Relaxed structures from a DFT study of atomic N adsorbed on Ir(111) precovered with 3.9 NH per nm²

They can include metastable forms and reference structures, such as a clean host or a free molecule. Learned potentials proposed many of the starting structures, and made any amorphous part.

A slab (H4Ir96N5), relaxed in rev-vdW-DF2 with the first 64 atoms held:
105
Lattice="10.9144 0 0 -5.4572 9.4522 0 0 0 27.5" pbc="T T F"
Ir 1.364 0.788 6
Ir 4.093 0.788 6
Ir 6.822 0.788 6
Ir 9.55 0.788 6
Ir 0 3.151 6
Ir 2.729 3.151 6
Ir 5.457 3.151 6
Ir 8.186 3.151 6
Ir -1.364 5.514 6
Ir 1.364 5.514 6
Ir 4.093 5.514 6
Ir 6.822 5.514 6
Ir -2.729 7.877 6
Ir 0 7.877 6
Ir 2.729 7.877 6
Ir 5.457 7.877 6
Ir 0 0 8.228
Ir 2.729 0 8.228
Ir 5.457 0 8.228
Ir 8.186 0 8.228
Ir -1.364 2.363 8.228
Ir 1.364 2.363 8.228
Ir 4.093 2.363 8.228
Ir 6.822 2.363 8.228
Ir -2.729 4.726 8.228
Ir 0 4.726 8.228
Ir 2.729 4.726 8.228
Ir 5.457 4.726 8.228
Ir -4.093 7.089 8.228
Ir -1.364 7.089 8.228
Ir 1.364 7.089 8.228
Ir 4.093 7.089 8.228
Ir 0 1.575 10.456
Ir 2.729 1.575 10.456
Ir 5.457 1.575 10.456
Ir 8.186 1.575 10.456
Ir -1.364 3.938 10.456
Ir 1.364 3.938 10.456
Ir 4.093 3.938 10.456
Ir 6.822 3.938 10.456
Ir -2.729 6.301 10.456
Ir 0 6.301 10.456
Ir 2.729 6.301 10.456
Ir 5.457 6.301 10.456
Ir -4.093 8.665 10.456
Ir -1.364 8.665 10.456
Ir 1.364 8.665 10.456
Ir 4.093 8.665 10.456
Ir 1.364 0.788 12.684
Ir 4.093 0.788 12.684
Ir 6.822 0.788 12.684
Ir 9.55 0.788 12.684
Ir 0 3.151 12.684
Ir 2.729 3.151 12.684
Ir 5.457 3.151 12.684
Ir 8.186 3.151 12.684
Ir -1.364 5.514 12.684
Ir 1.364 5.514 12.684
Ir 4.093 5.514 12.684
Ir 6.822 5.514 12.684
Ir -2.729 7.877 12.684
Ir 0 7.877 12.684
Ir 2.729 7.877 12.684
Ir 5.457 7.877 12.684
Ir 8.182 4.724 14.846
Ir 0.007 0.001 14.89
Ir 5.448 0.01 14.893
Ir -1.363 2.363 14.9
Ir 1.378 2.364 14.92
Ir 4.095 2.365 14.862
Ir 6.839 2.364 14.922
Ir -0.001 4.72 14.889
Ir 2.739 4.713 14.898
Ir 5.472 4.727 14.923
Ir -1.362 7.068 14.899
Ir 1.369 7.085 14.889
Ir 4.092 7.092 14.917
Ir 6.822 7.082 14.897
Ir 2.743 9.442 14.899
Ir -2.732 9.45 14.918
Ir 2.679 1.537 17.144
Ir 8.169 1.526 17.137
Ir -1.351 3.924 17.143
Ir 4.128 3.944 17.146
Ir 6.814 3.924 17.136
Ir 2.716 6.275 17.137
Ir 5.413 6.288 17.116
Ir -1.366 8.613 17.066
Ir 1.318 8.68 17.079
Ir 5.504 1.537 17.161
Ir 0.023 1.626 17.17
Ir 1.321 3.924 17.161
Ir -2.694 6.324 17.156
Ir 0.018 6.34 17.166
Ir -4.037 8.65 17.171
Ir 4.037 8.613 17.307
N -2.714 4.722 18.278
N 9.554 0.856 18.425
N 4.082 2.328 18.351
N 1.357 5.509 18.42
N 5.535 7.814 18.425
H 9.541 0.897 19.449
H 4.091 2.323 19.376
H 1.352 5.525 19.444
H 5.565 7.772 19.448

A slab (H4Ir96N5), relaxed in rev-vdW-DF2 with the first 64 atoms held:
105
Lattice="10.9144 0 0 -5.4572 9.4522 0 0 0 27.5" pbc="T T F"
Ir 1.364 0.788 6
Ir 4.093 0.788 6
Ir 6.822 0.788 6
Ir 9.55 0.788 6
Ir 0 3.151 6
Ir 2.729 3.151 6
Ir 5.457 3.151 6
Ir 8.186 3.151 6
Ir -1.364 5.514 6
Ir 1.364 5.514 6
Ir 4.093 5.514 6
Ir 6.822 5.514 6
Ir -2.729 7.877 6
Ir 0 7.877 6
Ir 2.729 7.877 6
Ir 5.457 7.877 6
Ir 0 0 8.228
Ir 2.729 0 8.228
Ir 5.457 0 8.228
Ir 8.186 0 8.228
Ir -1.364 2.363 8.228
Ir 1.364 2.363 8.228
Ir 4.093 2.363 8.228
Ir 6.822 2.363 8.228
Ir -2.729 4.726 8.228
Ir 0 4.726 8.228
Ir 2.729 4.726 8.228
Ir 5.457 4.726 8.228
Ir -4.093 7.089 8.228
Ir -1.364 7.089 8.228
Ir 1.364 7.089 8.228
Ir 4.093 7.089 8.228
Ir 0 1.575 10.456
Ir 2.729 1.575 10.456
Ir 5.457 1.575 10.456
Ir 8.186 1.575 10.456
Ir -1.364 3.938 10.456
Ir 1.364 3.938 10.456
Ir 4.093 3.938 10.456
Ir 6.822 3.938 10.456
Ir -2.729 6.301 10.456
Ir 0 6.301 10.456
Ir 2.729 6.301 10.456
Ir 5.457 6.301 10.456
Ir -4.093 8.665 10.456
Ir -1.364 8.665 10.456
Ir 1.364 8.665 10.456
Ir 4.093 8.665 10.456
Ir 1.364 0.788 12.684
Ir 4.093 0.788 12.684
Ir 6.822 0.788 12.684
Ir 9.55 0.788 12.684
Ir 0 3.151 12.684
Ir 2.729 3.151 12.684
Ir 5.457 3.151 12.684
Ir 8.186 3.151 12.684
Ir -1.364 5.514 12.684
Ir 1.364 5.514 12.684
Ir 4.093 5.514 12.684
Ir 6.822 5.514 12.684
Ir -2.729 7.877 12.684
Ir 0 7.877 12.684
Ir 2.729 7.877 12.684
Ir 5.457 7.877 12.684
Ir 8.199 -0.001 14.909
Ir -1.359 2.363 14.882
Ir 1.374 2.365 14.891
Ir 4.097 2.368 14.892
Ir 6.82 2.366 14.892
Ir -2.72 4.732 14.903
Ir 0.003 4.727 14.912
Ir 2.736 4.734 14.914
Ir 5.461 4.725 14.898
Ir -4.085 7.09 14.898
Ir -1.362 7.086 14.854
Ir 1.361 7.085 14.893
Ir 4.099 7.08 14.896
Ir -2.719 9.441 14.916
Ir 0.005 9.433 14.917
Ir 5.449 9.444 14.909
Ir 5.466 1.542 17.081
Ir 0.007 1.582 17.079
Ir 8.181 1.599 17.137
Ir -2.732 6.296 17.133
Ir 0.027 6.252 17.138
Ir -4.092 8.713 17.121
Ir -1.353 8.73 17.146
Ir 1.387 8.712 17.124
Ir 2.729 1.542 17.164
Ir -1.308 3.902 17.157
Ir 1.356 3.955 17.162
Ir 4.148 3.967 17.16
Ir 6.802 3.962 17.181
Ir 5.505 6.233 17.177
Ir 2.713 6.308 17.154
Ir 4.1 8.729 17.296
N -1.347 7.094 18.245
N 2.756 3.15 18.384
N 8.195 3.167 18.408
N 5.545 7.836 18.407
N 2.653 7.866 18.436
H 2.764 3.146 19.407
H 8.199 3.156 19.431
H 5.582 7.829 19.43
H 2.608 7.856 19.459

A slab (H4Ir96N5), relaxed in rev-vdW-DF2 with the first 64 atoms held:
105
Lattice="10.9144 0 0 -5.4572 9.4522 0 0 0 27.5" pbc="T T F"
Ir 1.364 0.788 6
Ir 4.093 0.788 6
Ir 6.822 0.788 6
Ir 9.55 0.788 6
Ir 0 3.151 6
Ir 2.729 3.151 6
Ir 5.457 3.151 6
Ir 8.186 3.151 6
Ir -1.364 5.514 6
Ir 1.364 5.514 6
Ir 4.093 5.514 6
Ir 6.822 5.514 6
Ir -2.729 7.877 6
Ir 0 7.877 6
Ir 2.729 7.877 6
Ir 5.457 7.877 6
Ir 0 0 8.228
Ir 2.729 0 8.228
Ir 5.457 0 8.228
Ir 8.186 0 8.228
Ir -1.364 2.363 8.228
Ir 1.364 2.363 8.228
Ir 4.093 2.363 8.228
Ir 6.822 2.363 8.228
Ir -2.729 4.726 8.228
Ir 0 4.726 8.228
Ir 2.729 4.726 8.228
Ir 5.457 4.726 8.228
Ir -4.093 7.089 8.228
Ir -1.364 7.089 8.228
Ir 1.364 7.089 8.228
Ir 4.093 7.089 8.228
Ir 0 1.575 10.456
Ir 2.729 1.575 10.456
Ir 5.457 1.575 10.456
Ir 8.186 1.575 10.456
Ir -1.364 3.938 10.456
Ir 1.364 3.938 10.456
Ir 4.093 3.938 10.456
Ir 6.822 3.938 10.456
Ir -2.729 6.301 10.456
Ir 0 6.301 10.456
Ir 2.729 6.301 10.456
Ir 5.457 6.301 10.456
Ir -4.093 8.665 10.456
Ir -1.364 8.665 10.456
Ir 1.364 8.665 10.456
Ir 4.093 8.665 10.456
Ir 1.364 0.788 12.684
Ir 4.093 0.788 12.684
Ir 6.822 0.788 12.684
Ir 9.55 0.788 12.684
Ir 0 3.151 12.684
Ir 2.729 3.151 12.684
Ir 5.457 3.151 12.684
Ir 8.186 3.151 12.684
Ir -1.364 5.514 12.684
Ir 1.364 5.514 12.684
Ir 4.093 5.514 12.684
Ir 6.822 5.514 12.684
Ir -2.729 7.877 12.684
Ir 0 7.877 12.684
Ir 2.729 7.877 12.684
Ir 5.457 7.877 12.684
Ir 0.004 0.001 14.869
Ir 2.738 0.001 14.925
Ir 5.454 0 14.872
Ir 6.81 2.349 14.938
Ir -1.362 2.359 14.911
Ir 1.376 2.362 14.918
Ir 4.091 2.356 14.858
Ir -0.001 4.723 14.879
Ir 2.733 4.718 14.906
Ir 5.463 4.721 14.895
Ir 8.184 4.726 14.855
Ir -4.09 7.09 14.911
Ir -1.353 7.078 14.921
Ir 1.368 7.094 14.886
Ir 4.095 7.086 14.898
Ir 2.731 9.443 14.893
Ir 8.208 1.549 17.055
Ir 2.731 1.594 17.127
Ir 6.814 3.939 17.133
Ir 4.142 3.952 17.145
Ir 0.029 6.29 17.129
Ir 5.417 6.278 17.058
Ir 0.021 1.61 17.155
Ir -1.339 3.89 17.166
Ir 1.33 3.924 17.152
Ir 2.767 6.307 17.17
Ir -2.714 6.354 17.163
Ir -4.051 8.64 17.168
Ir -1.389 8.607 17.158
Ir 4.057 8.624 17.156
Ir 1.409 8.67 17.153
Ir 5.518 1.593 17.302
N -2.713 4.731 18.265
N 4.028 2.415 18.424
N 1.381 5.506 18.408
N 0.008 9.335 18.412
N 5.449 9.437 18.363
H 3.998 2.435 19.448
H 1.377 5.506 19.432
H 0.017 9.291 19.436
H 5.441 9.431 19.387

A slab (H4Ir96N5), relaxed in rev-vdW-DF2 with the first 64 atoms held:
105
Lattice="10.9144 0 0 -5.4572 9.4522 0 0 0 27.5" pbc="T T F"
Ir 1.364 0.788 6
Ir 4.093 0.788 6
Ir 6.822 0.788 6
Ir 9.55 0.788 6
Ir 0 3.151 6
Ir 2.729 3.151 6
Ir 5.457 3.151 6
Ir 8.186 3.151 6
Ir -1.364 5.514 6
Ir 1.364 5.514 6
Ir 4.093 5.514 6
Ir 6.822 5.514 6
Ir -2.729 7.877 6
Ir 0 7.877 6
Ir 2.729 7.877 6
Ir 5.457 7.877 6
Ir 0 0 8.228
Ir 2.729 0 8.228
Ir 5.457 0 8.228
Ir 8.186 0 8.228
Ir -1.364 2.363 8.228
Ir 1.364 2.363 8.228
Ir 4.093 2.363 8.228
Ir 6.822 2.363 8.228
Ir -2.729 4.726 8.228
Ir 0 4.726 8.228
Ir 2.729 4.726 8.228
Ir 5.457 4.726 8.228
Ir -4.093 7.089 8.228
Ir -1.364 7.089 8.228
Ir 1.364 7.089 8.228
Ir 4.093 7.089 8.228
Ir 0 1.575 10.456
Ir 2.729 1.575 10.456
Ir 5.457 1.575 10.456
Ir 8.186 1.575 10.456
Ir -1.364 3.938 10.456
Ir 1.364 3.938 10.456
Ir 4.093 3.938 10.456
Ir 6.822 3.938 10.456
Ir -2.729 6.301 10.456
Ir 0 6.301 10.456
Ir 2.729 6.301 10.456
Ir 5.457 6.301 10.456
Ir -4.093 8.665 10.456
Ir -1.364 8.665 10.456
Ir 1.364 8.665 10.456
Ir 4.093 8.665 10.456
Ir 1.364 0.788 12.684
Ir 4.093 0.788 12.684
Ir 6.822 0.788 12.684
Ir 9.55 0.788 12.684
Ir 0 3.151 12.684
Ir 2.729 3.151 12.684
Ir 5.457 3.151 12.684
Ir 8.186 3.151 12.684
Ir -1.364 5.514 12.684
Ir 1.364 5.514 12.684
Ir 4.093 5.514 12.684
Ir 6.822 5.514 12.684
Ir -2.729 7.877 12.684
Ir 0 7.877 12.684
Ir 2.729 7.877 12.684
Ir 5.457 7.877 12.684
Ir 2.724 0.001 14.909
Ir -1.36 2.363 14.903
Ir 1.357 2.357 14.9
Ir 4.096 2.363 14.886
Ir 6.829 2.359 14.882
Ir -2.725 4.734 14.921
Ir 0.012 4.723 14.92
Ir 2.721 4.732 14.899
Ir 5.459 4.721 14.89
Ir -4.084 7.095 14.908
Ir -1.35 7.085 14.894
Ir 1.364 7.086 14.852
Ir 4.089 7.101 14.918
Ir -5.445 9.45 14.874
Ir -0.003 9.432 14.917
Ir 2.74 9.448 14.929
Ir 5.457 1.53 17.081
Ir 0.002 1.566 17.146
Ir 2.772 1.61 17.13
Ir -0.004 6.248 17.143
Ir 5.428 6.223 17.068
Ir -2.713 6.314 17.15
Ir 2.783 6.307 17.145
Ir -1.369 8.697 17.142
Ir 1.366 8.721 17.148
Ir 4.122 8.667 17.117
Ir 8.144 1.573 17.154
Ir 1.337 3.897 17.156
Ir 4.142 3.948 17.183
Ir -1.336 3.955 17.163
Ir 6.795 3.963 17.168
Ir -4.096 8.662 17.26
N 1.374 7.089 18.246
N 10.845 0.038 18.45
N 2.748 3.168 18.412
N 8.178 3.161 18.4
N -2.66 7.856 18.448
H 2.752 3.161 19.436
H 8.171 3.161 19.424
H 10.797 0.045 19.474
H -2.627 7.839 19.472

A slab (H4Ir96N5), relaxed in rev-vdW-DF2 with the first 64 atoms held:
105
Lattice="10.9144 0 0 -5.4572 9.4522 0 0 0 27.5" pbc="T T F"
Ir 1.364 0.788 6
Ir 4.093 0.788 6
Ir 6.822 0.788 6
Ir 9.55 0.788 6
Ir 0 3.151 6
Ir 2.729 3.151 6
Ir 5.457 3.151 6
Ir 8.186 3.151 6
Ir -1.364 5.514 6
Ir 1.364 5.514 6
Ir 4.093 5.514 6
Ir 6.822 5.514 6
Ir -2.729 7.877 6
Ir 0 7.877 6
Ir 2.729 7.877 6
Ir 5.457 7.877 6
Ir 0 0 8.228
Ir 2.729 0 8.228
Ir 5.457 0 8.228
Ir 8.186 0 8.228
Ir -1.364 2.363 8.228
Ir 1.364 2.363 8.228
Ir 4.093 2.363 8.228
Ir 6.822 2.363 8.228
Ir -2.729 4.726 8.228
Ir 0 4.726 8.228
Ir 2.729 4.726 8.228
Ir 5.457 4.726 8.228
Ir -4.093 7.089 8.228
Ir -1.364 7.089 8.228
Ir 1.364 7.089 8.228
Ir 4.093 7.089 8.228
Ir 0 1.575 10.456
Ir 2.729 1.575 10.456
Ir 5.457 1.575 10.456
Ir 8.186 1.575 10.456
Ir -1.364 3.938 10.456
Ir 1.364 3.938 10.456
Ir 4.093 3.938 10.456
Ir 6.822 3.938 10.456
Ir -2.729 6.301 10.456
Ir 0 6.301 10.456
Ir 2.729 6.301 10.456
Ir 5.457 6.301 10.456
Ir -4.093 8.665 10.456
Ir -1.364 8.665 10.456
Ir 1.364 8.665 10.456
Ir 4.093 8.665 10.456
Ir 1.364 0.788 12.684
Ir 4.093 0.788 12.684
Ir 6.822 0.788 12.684
Ir 9.55 0.788 12.684
Ir 0 3.151 12.684
Ir 2.729 3.151 12.684
Ir 5.457 3.151 12.684
Ir 8.186 3.151 12.684
Ir -1.364 5.514 12.684
Ir 1.364 5.514 12.684
Ir 4.093 5.514 12.684
Ir 6.822 5.514 12.684
Ir -2.729 7.877 12.684
Ir 0 7.877 12.684
Ir 2.729 7.877 12.684
Ir 5.457 7.877 12.684
Ir -2.726 4.725 14.841
Ir 0.013 0.007 14.909
Ir 5.455 0.007 14.895
Ir -1.362 2.371 14.912
Ir 1.368 2.364 14.865
Ir 4.093 2.36 14.869
Ir 6.83 2.367 14.912
Ir -0.002 4.734 14.916
Ir 2.731 4.7 14.912
Ir 5.471 4.732 14.916
Ir -4.09 7.09 14.895
Ir -1.364 7.089 14.901
Ir 1.367 7.09 14.883
Ir 4.091 7.091 14.882
Ir 2.735 9.442 14.887
Ir 2.737 0.023 14.956
Ir 8.194 1.488 17.062
Ir -0.029 1.592 17.137
Ir 5.51 1.585 17.139
Ir -1.339 3.926 17.135
Ir 6.82 3.917 17.137
Ir 2.739 6.26 17.076
Ir 5.418 6.299 17.147
Ir 1.352 3.999 17.16
Ir 4.125 4.004 17.155
Ir -2.721 6.312 17.159
Ir 0.057 6.3 17.15
Ir -4.056 8.622 17.154
Ir -1.376 8.617 17.16
Ir 1.414 8.675 17.176
Ir 4.07 8.677 17.178
Ir 2.736 1.503 17.277
N -2.718 4.72 18.272
N 1.295 2.412 18.398
N 4.183 2.411 18.386
N 0.034 7.877 18.412
N 5.45 7.876 18.408
H 1.257 2.434 19.422
H 4.232 2.435 19.41
H 0.041 7.865 19.435
H 5.446 7.862 19.431

A slab (H4Ir96N4), relaxed in rev-vdW-DF2 with the first 64 atoms held:
104
Lattice="10.9144 0 0 -5.4572 9.4522 0 0 0 27.5" pbc="T T F"
Ir 1.364 0.788 6
Ir 4.093 0.788 6
Ir 6.822 0.788 6
Ir 9.55 0.788 6
Ir 0 3.151 6
Ir 2.729 3.151 6
Ir 5.457 3.151 6
Ir 8.186 3.151 6
Ir -1.364 5.514 6
Ir 1.364 5.514 6
Ir 4.093 5.514 6
Ir 6.822 5.514 6
Ir -2.729 7.877 6
Ir 0 7.877 6
Ir 2.729 7.877 6
Ir 5.457 7.877 6
Ir 0 0 8.228
Ir 2.729 0 8.228
Ir 5.457 0 8.228
Ir 8.186 0 8.228
Ir -1.364 2.363 8.228
Ir 1.364 2.363 8.228
Ir 4.093 2.363 8.228
Ir 6.822 2.363 8.228
Ir -2.729 4.726 8.228
Ir 0 4.726 8.228
Ir 2.729 4.726 8.228
Ir 5.457 4.726 8.228
Ir -4.093 7.089 8.228
Ir -1.364 7.089 8.228
Ir 1.364 7.089 8.228
Ir 4.093 7.089 8.228
Ir 0 1.575 10.456
Ir 2.729 1.575 10.456
Ir 5.457 1.575 10.456
Ir 8.186 1.575 10.456
Ir -1.364 3.938 10.456
Ir 1.364 3.938 10.456
Ir 4.093 3.938 10.456
Ir 6.822 3.938 10.456
Ir -2.729 6.301 10.456
Ir 0 6.301 10.456
Ir 2.729 6.301 10.456
Ir 5.457 6.301 10.456
Ir -4.093 8.665 10.456
Ir -1.364 8.665 10.456
Ir 1.364 8.665 10.456
Ir 4.093 8.665 10.456
Ir 1.364 0.788 12.684
Ir 4.093 0.788 12.684
Ir 6.822 0.788 12.684
Ir 9.55 0.788 12.684
Ir 0 3.151 12.684
Ir 2.729 3.151 12.684
Ir 5.457 3.151 12.684
Ir 8.186 3.151 12.684
Ir -1.364 5.514 12.684
Ir 1.364 5.514 12.684
Ir 4.093 5.514 12.684
Ir 6.822 5.514 12.684
Ir -2.729 7.877 12.684
Ir 0 7.877 12.684
Ir 2.729 7.877 12.684
Ir 5.457 7.877 12.684
Ir 2.731 0 14.896
Ir 5.468 -0.001 14.9
Ir -1.359 2.36 14.891
Ir 1.37 2.362 14.893
Ir 4.094 2.369 14.897
Ir 6.821 2.368 14.899
Ir 0.005 4.72 14.9
Ir 2.735 4.732 14.919
Ir 5.458 4.726 14.897
Ir 8.183 4.723 14.893
Ir -1.364 7.083 14.896
Ir 1.374 7.088 14.888
Ir 4.097 7.082 14.893
Ir 6.817 7.084 14.893
Ir 5.451 9.44 14.922
Ir 2.737 9.451 14.922
Ir 5.464 1.529 17.081
Ir 0.007 1.577 17.083
Ir 8.188 1.6 17.138
Ir -2.683 6.321 17.078
Ir -0.033 6.267 17.067
Ir -4.031 8.689 17.147
Ir -1.357 8.668 17.064
Ir 1.332 8.689 17.148
Ir 2.734 1.524 17.168
Ir -1.305 3.947 17.174
Ir 1.345 3.963 17.162
Ir 4.146 3.966 17.156
Ir 6.792 3.956 17.174
Ir 5.507 6.233 17.17
Ir 2.703 6.305 17.15
Ir 4.094 8.73 17.286
N 2.748 3.146 18.369
N 8.195 3.185 18.4
N 5.553 7.833 18.392
N 2.641 7.86 18.426
H 2.754 3.144 19.393
H 8.191 3.177 19.423
H 5.585 7.818 19.416
H 2.603 7.842 19.45
